Relaxed crystal structures

NbCuAu3As3 (P-6m2), relaxed in r2SCAN+rVV10:
{"group": "P-6m2", "cell": {"a": 7.65, "c": 2.857}, "sites": [["Nb", "1a", 0, 0, 0], ["Cu", "1c", "1/3", "2/3", 0], ["Au", "3k", 0.7851, 0.2149, 0.5], ["As", "3k", 0.1735, 0.8265, 0.5]]}

NbCuAu3As3 (C2/m), relaxed in r2SCAN+rVV10:
{"group": "C2/m", "cell": {"a": 9.435, "b": 3.441, "c": 17.136, "beta": 91.87}, "sites": [["Nb", "4i", 0.0826, 0, 0.077], ["As", "4i", 0.3662, 0, 0.0441], ["As", "4i", 0.9352, 0, 0.207], ["As", "4i", 0.6778, 0, 0.1841], ["Cu", "4i", 0.514, 0, 0.2959], ["Au", "4i", 0.2129, 0, 0.3472], ["Au", "4i", 0.9267, 0, 0.4028], ["Au", "4i", 0.6401, 0, 0.4711]]}

NbCuAu3As3 (P3), relaxed in r2SCAN+rVV10:
{"group": "P3", "cell": {"a": 5.742, "c": 15.437}, "sites": [["Nb", "3d", 0.6423, -0.0005, 0], ["As", "3d", 0.3354, 0.0004, 0.1155], ["As", "3d", 0.3364, 0.0022, 0.8855], ["Cu", "1a", 0, 0, 0.2207], ["Au", "3d", 0.4268, -0.0009, 0.2764], ["Cu", "1b", "1/3", "2/3", 0.4099], ["Au", "3d", 0.8814, 0.6688, 0.4225], ["As", "3d", 0.3332, 0.4139, 0.5746], ["Au", "3d", 0.4362, 0.0035, 0.7251], ["Cu", "1a", 0, 0, 0.7835]]}

NbCuAu3As2 (P-6), no spin, relaxed in r2SCAN+rVV10:
{"group": "P-6", "cell": {"a": 5.804, "c": 12.718}, "sites": [["Nb", "3j", 0.6506, -0.0001, 0], ["As", "6l", 0.3265, -0.0003, 0.1364], ["Cu", "2g", 0, 0, 0.3294], ["Au", "6l", 0.4462, -0.0053, 0.3256], ["Cu", "1d", "1/3", "2/3", 0.5], ["Au", "3k", 0.889, 0.6741, 0.5]]}

NbCuAu3As3 (C2/m), relaxed in r2SCAN+rVV10:
{"group": "C2/m", "cell": {"a": 9.386, "b": 3.407, "c": 86.142, "beta": 91.61}, "sites": [["Nb", "4i", 0.0807, 0, 0.0155], ["Nb", "4i", 0.5285, 0, 0.0634], ["Nb", "4i", 0.6899, 0, 0.0944], ["Nb", "4i", 0.1376, 0, 0.1423], ["Nb", "4i", 0.3, 0, 0.1734], ["As", "4i", 0.3641, 0, 0.0084], ["As", "4i", 0.2451, 0, 0.0705], ["As", "4i", 0.9733, 0, 0.0873], ["As", "4i", 0.8539, 0, 0.1493], ["As", "4i", 0.583, 0, 0.1663], ["As", "4i", 0.9337, 0, 0.0417], ["As", "4i", 0.543, 0, 0.1206], ["As", "4i", 0.158, 0, 0.1997], ["As", "4i", 0.6754, 0, 0.0372], ["As", "4i", 0.2845, 0, 0.1161], ["As", "4i", 0.9005, 0, 0.1944], ["Cu", "4i", 0.7554, 0, 0.2174], ["As", "4i", 0.4336, 0, 0.231], ["Au", "4i", 0.171, 0, 0.2397], ["Au", "4i", 0.9105, 0, 0.2557], ["Au", "4i", 0.637, 0, 0.2665], ["Cu", "4i", 0.3247, 0, 0.2787], ["Au", "4i", 1.0235, 0, 0.2888], ["As", "4i", 0.7522, 0, 0.3011], ["Au", "4i", 0.4836, 0, 0.3144], ["Cu", "4i", 0.1903, 0, 0.3241], ["Au", "4i", 0.88, 0, 0.3368], ["Au", "4i", 0.6019, 0, 0.3471], ["Au", "4i", 0.3106, 0, 0.3614], ["As", "4i", 1.0067, 0, 0.3762], ["Au", "4i", 0.7318, 0, 0.3865], ["Cu", "4i", 0.4348, 0, 0.3971], ["Au", "4i", 0.1244, 0, 0.4097], ["Au", "4i", 0.845, 0, 0.4199], ["Au", "4i", 0.5649, 0, 0.4349], ["Cu", "4i", 0.2764, 0, 0.4432], ["As", "4i", 0.948, 0, 0.456], ["Au", "4i", 0.6907, 0, 0.4666], ["Au", "4i", 0.4227, 0, 0.4815], ["Au", "4i", 0.1444, 0, 0.4932]]}

NbCuAu3As3 (C2/m), relaxed in r2SCAN+rVV10:
{"group": "C2/m", "cell": {"a": 9.399, "b": 3.465, "c": 87.154, "beta": 95.65}, "sites": [["Nb", "4i", 0.0906, 0, 0.0153], ["Nb", "4i", 0.5671, 0, 0.0626], ["Nb", "4i", 0.7485, 0, 0.0932], ["Nb", "4i", 0.2236, 0, 0.1405], ["Nb", "4i", 0.4063, 0, 0.1713], ["As", "4i", 0.3699, 0, 0.0083], ["As", "4i", 0.2878, 0, 0.0696], ["As", "4i", 1.0276, 0, 0.0862], ["As", "4i", 0.9444, 0, 0.1474], ["As", "4i", 0.6812, 0, 0.1638], ["As", "4i", 0.9593, 0, 0.0412], ["As", "4i", 0.6168, 0, 0.1191], ["As", "4i", 0.2683, 0, 0.1977], ["As", "4i", 0.6983, 0, 0.0367], ["As", "4i", 0.3558, 0, 0.1145], ["As", "4i", 1.0138, 0, 0.191], ["As", "4i", 0.7369, 0, 0.2169], ["As", "4i", 0.9759, 0, 0.2315], ["As", "4i", 0.4079, 0, 0.2495], ["As", "4i", 0.6546, 0, 0.2633], ["Cu", "4i", 0.1056, 0, 0.281], ["Au", "4i", 0.8262, 0, 0.2898], ["Au", "4i", 0.5409, 0, 0.3014], ["Au", "4i", 0.2576, 0, 0.3151], ["Au", "4i", 0.984, 0, 0.3258], ["Cu", "4i", 0.6819, 0, 0.337], ["Au", "4i", 0.3833, 0, 0.3473], ["Au", "4i", 0.1065, 0, 0.3593], ["Au", "4i", 0.8303, 0, 0.3711], ["Cu", "4i", 0.5276, 0, 0.3816], ["Au", "4i", 0.2256, 0, 0.3922], ["Au", "4i", 0.9497, 0, 0.4041], ["Au", "4i", 0.6735, 0, 0.416], ["Cu", "4i", 0.3708, 0, 0.4266], ["Au", "4i", 0.0683, 0, 0.437], ["Au", "4i", 0.7927, 0, 0.4489], ["Au", "4i", 0.5166, 0, 0.4609], ["Cu", "4i", 0.217, 0, 0.4712], ["Au", "4i", 0.9138, 0, 0.4823], ["Au", "4i", 0.6409, 0, 0.493]]}

NbCuAu3As3 (C2/m), relaxed in r2SCAN+rVV10:
{"group": "C2/m", "cell": {"a": 9.593, "b": 3.515, "c": 82.125, "beta": 95.19}, "sites": [["Nb", "4i", 0.0899, 0, 0.016], ["Nb", "4i", 0.6474, 0, 0.0907], ["Nb", "4i", 0.5176, 0, 0.1228], ["Nb", "4i", 0.0753, 0, 0.1974], ["Nb", "4i", 0.2551, 0, 0.2294], ["As", "4i", 0.3682, 0, 0.0088], ["As", "4i", 0.9371, 0, 0.0981], ["As", "4i", 0.2279, 0, 0.1155], ["As", "4i", 0.7962, 0, 0.2046], ["As", "4i", 0.5368, 0, 0.2227], ["As", "4i", 0.943, 0, 0.0427], ["As", "4i", 0.4589, 0, 0.0641], ["As", "4i", 0.7055, 0, 0.1496], ["As", "4i", 0.2227, 0, 0.171], ["As", "4i", 0.1173, 0, 0.2563], ["As", "4i", 0.6926, 0, 0.0375], ["As", "4i", 0.2166, 0, 0.0692], ["As", "4i", 0.9476, 0, 0.1443], ["As", "4i", 0.4729, 0, 0.1761], ["As", "4i", 0.8598, 0, 0.2518], ["Cu", "4i", 0.7051, 0, 0.2745], ["Au", "4i", 0.4041, 0, 0.285], ["Au", "4i", 0.1179, 0, 0.2956], ["Au", "4i", 0.8247, 0, 0.3101], ["Au", "4i", 0.55, 0, 0.3207], ["Cu", "4i", 0.2443, 0, 0.3327], ["Au", "4i", 0.9429, 0, 0.343], ["Au", "4i", 0.6601, 0, 0.3552], ["Au", "4i", 0.3792, 0, 0.3675], ["Cu", "4i", 0.0728, 0, 0.3782], ["Au", "4i", 0.7671, 0, 0.3891], ["Au", "4i", 0.4868, 0, 0.4014], ["Au", "4i", 0.2064, 0, 0.4136], ["Cu", "4i", 0.8996, 0, 0.4246], ["Au", "4i", 0.5935, 0, 0.4352], ["Au", "4i", 0.3128, 0, 0.4476], ["Au", "4i", 0.0312, 0, 0.4597], ["Cu", "4i", 0.7284, 0, 0.4704], ["Au", "4i", 0.4217, 0, 0.4819], ["Au", "4i", 0.1456, 0, 0.4929]]}

NbCuAu3As3 (Cm), relaxed in r2SCAN+rVV10:
{"group": "Cm", "cell": {"a": 9.378, "b": 3.467, "c": 87.212, "beta": 89.53}, "sites": [["Nb", "2a", 0.0766, 0, 0.0153], ["Nb", "2a", 0.5064, 0, 0.0624], ["Nb", "2a", 0.6575, 0, 0.0928], ["Nb", "2a", 0.0859, 0, 0.1399], ["Nb", "2a", 0.238, 0, 0.1705], ["Nb", "2a", 0.9258, 0, 0.9849], ["Nb", "2a", 0.4958, 0, 0.9378], ["Nb", "2a", 0.345, 0, 0.9074], ["Nb", "2a", 0.915, 0, 0.8602], ["Nb", "2a", 0.7632, 0, 0.8299], ["As", "2a", 0.3628, 0, 0.0083], ["As", "2a", 0.2202, 0, 0.0693], ["As", "2a", 0.9436, 0, 0.0858], ["As", "2a", 0.7999, 0, 0.1467], ["As", "2a", 0.5204, 0, 0.163], ["As", "2a", 0.6395, 0, 0.9918], ["As", "2a", 0.7821, 0, 0.9308], ["As", "2a", 0.0587, 0, 0.9143], ["As", "2a", 0.2016, 0, 0.8535], ["As", "2a", 0.4774, 0, 0.8367], ["As", "2a", 0.9199, 0, 0.0411], ["As", "2a", 0.5003, 0, 0.1185], ["As", "2a", 0.0742, 0, 0.1967], ["As", "2a", 0.0823, 0, 0.9591], ["As", "2a", 0.5015, 0, 0.8816], ["As", "2a", 0.9175, 0, 0.8041], ["As", "2a", 0.663, 0, 0.0366], ["As", "2a", 0.2435, 0, 0.114], ["As", "2a", 0.8247, 0, 0.1902], ["As", "2a", 0.3392, 0, 0.9636], ["As", "2a", 0.7586, 0, 0.8861], ["As", "2a", 0.1758, 0, 0.8089], ["As", "2a", 0.5197, 0, 0.2156], ["As", "2a", 0.7371, 0, 0.2315], ["As", "2a", 0.1268, 0, 0.2478], ["As", "2a", 0.3217, 0, 0.2669], ["As", "2a", 0.7117, 0, 0.283], ["As", "2a", -0.0838, 0, 0.3009], ["As", "2a", 0.325, 0, 0.3183], ["As", "2a", 0.5576, 0, 0.3323], ["Cu", "2a", -0.008, 0, 0.3499], ["Au", "2a", 0.7044, 0, 0.3586], ["Au", "2a", 0.4077, 0, 0.3702], ["Au", "2a", 0.1113, 0, 0.3839], ["Au", "2a", 0.827, 0, 0.3946], ["Cu", "2a", 0.5141, 0, 0.4057], ["Au", "2a", 0.2055, 0, 0.4159], ["Au", "2a", -0.0831, 0, 0.4279], ["Au", "2a", 0.6289, 0, 0.4397], ["Cu", "2a", 0.316, 0, 0.4502], ["Au", "2a", 0.0039, 0, 0.4606], ["Au", "2a", 0.7162, 0, 0.4725], ["Au", "2a", 0.4283, 0, 0.4844], ["Cu", "2a", 0.1154, 0, 0.4949], ["Au", "2a", 0.8029, 0, 0.5053], ["Au", "2a", 0.5156, 0, 0.5172], ["Au", "2a", 0.2276, 0, 0.5291], ["Cu", "2a", 0.918, 0, 0.5394], ["Au", "2a", 0.6043, 0, 0.5504], ["Au", "2a", 0.3205, 0, 0.5611], ["Au", "2a", 0.0252, 0, 0.5749], ["Au", "2a", 0.7416, 0, 0.5856], ["Cu", "2a", 0.428, 0, 0.5966], ["Au", "2a", 0.1184, 0, 0.607], ["Au", "2a", 0.8306, 0, 0.6188], ["Au", "2a", 0.5432, 0, 0.6308], ["Cu", "2a", 0.2306, 0, 0.6411], ["Au", "2a", 0.9175, 0, 0.6516], ["Au", "2a", 0.6298, 0, 0.6635], ["Au", "2a", 0.3422, 0, 0.6754], ["Cu", "2a", 0.0303, 0, 0.6858], ["Au", "2a", 0.7172, 0, 0.6963], ["Au", "2a", 0.4297, 0, 0.7081], ["Au", "2a", 0.1413, 0, 0.7201], ["Cu", "2a", 0.8322, 0, 0.7302], ["Au", "2a", 0.5192, 0, 0.7414], ["Au", "2a", 0.2357, 0, 0.7521], ["Au", "2a", 0.9387, 0, 0.7657], ["Au", "2a", 0.6471, 0, 0.7768], ["Cu", "2a", 0.3451, 0, 0.7867]]}

NbCuAu4As2 (C2/m), no spin, relaxed in r2SCAN+rVV10:
{"group": "C2/m", "cell": {"a": 9.076, "b": 3.366, "c": 18.241, "beta": 82.58}, "sites": [["Nb", "4i", 0.0567, 0, 0.0762], ["As", "4i", 0.3498, 0, 0.0376], ["Au", "4i", 0.8912, 0, 0.227], ["As", "4i", 0.6462, 0, 0.1696], ["Cu", "4i", 0.5568, 0, 0.2987], ["Au", "4i", 0.253, 0, 0.3424], ["Au", "4i", 0.9524, 0, 0.405], ["Au", "4i", 0.651, 0, 0.4681]]}

NbCuAu3As3 (C2/m), relaxed in r2SCAN+rVV10:
{"group": "C2/m", "cell": {"a": 19.446, "b": 3.482, "c": 17.777, "beta": 112.76}, "sites": [["Nb", "4i", 0.1651, 0, 0.0522], ["Nb", "4i", 0.3251, 0, 0.7007], ["Cu", "4i", 0.0986, 0, 0.8801], ["Cu", "4i", 0.1712, 0, 0.6897], ["Au", "4i", 0.036, 0, 0.7187], ["Au", "4i", 0.0522, 0, 0.464], ["Au", "4i", 0.314, 0, 0.5272], ["Au", "4i", 0.3446, 0, 0.2047], ["Au", "4i", 0.4282, 0, 0.401], ["Au", "4i", 0.4859, 0, 0.8218], ["As", "4i", 0.1044, 0, 0.3534], ["As", "4i", 0.115, 0, 0.175], ["As", "4i", 0.2733, 0, 0.823], ["As", "4i", 0.2825, 0, 0.3779], ["As", "4i", 0.305, 0, 0.0466], ["As", "4i", 0.4447, 0, 0.0183]]}
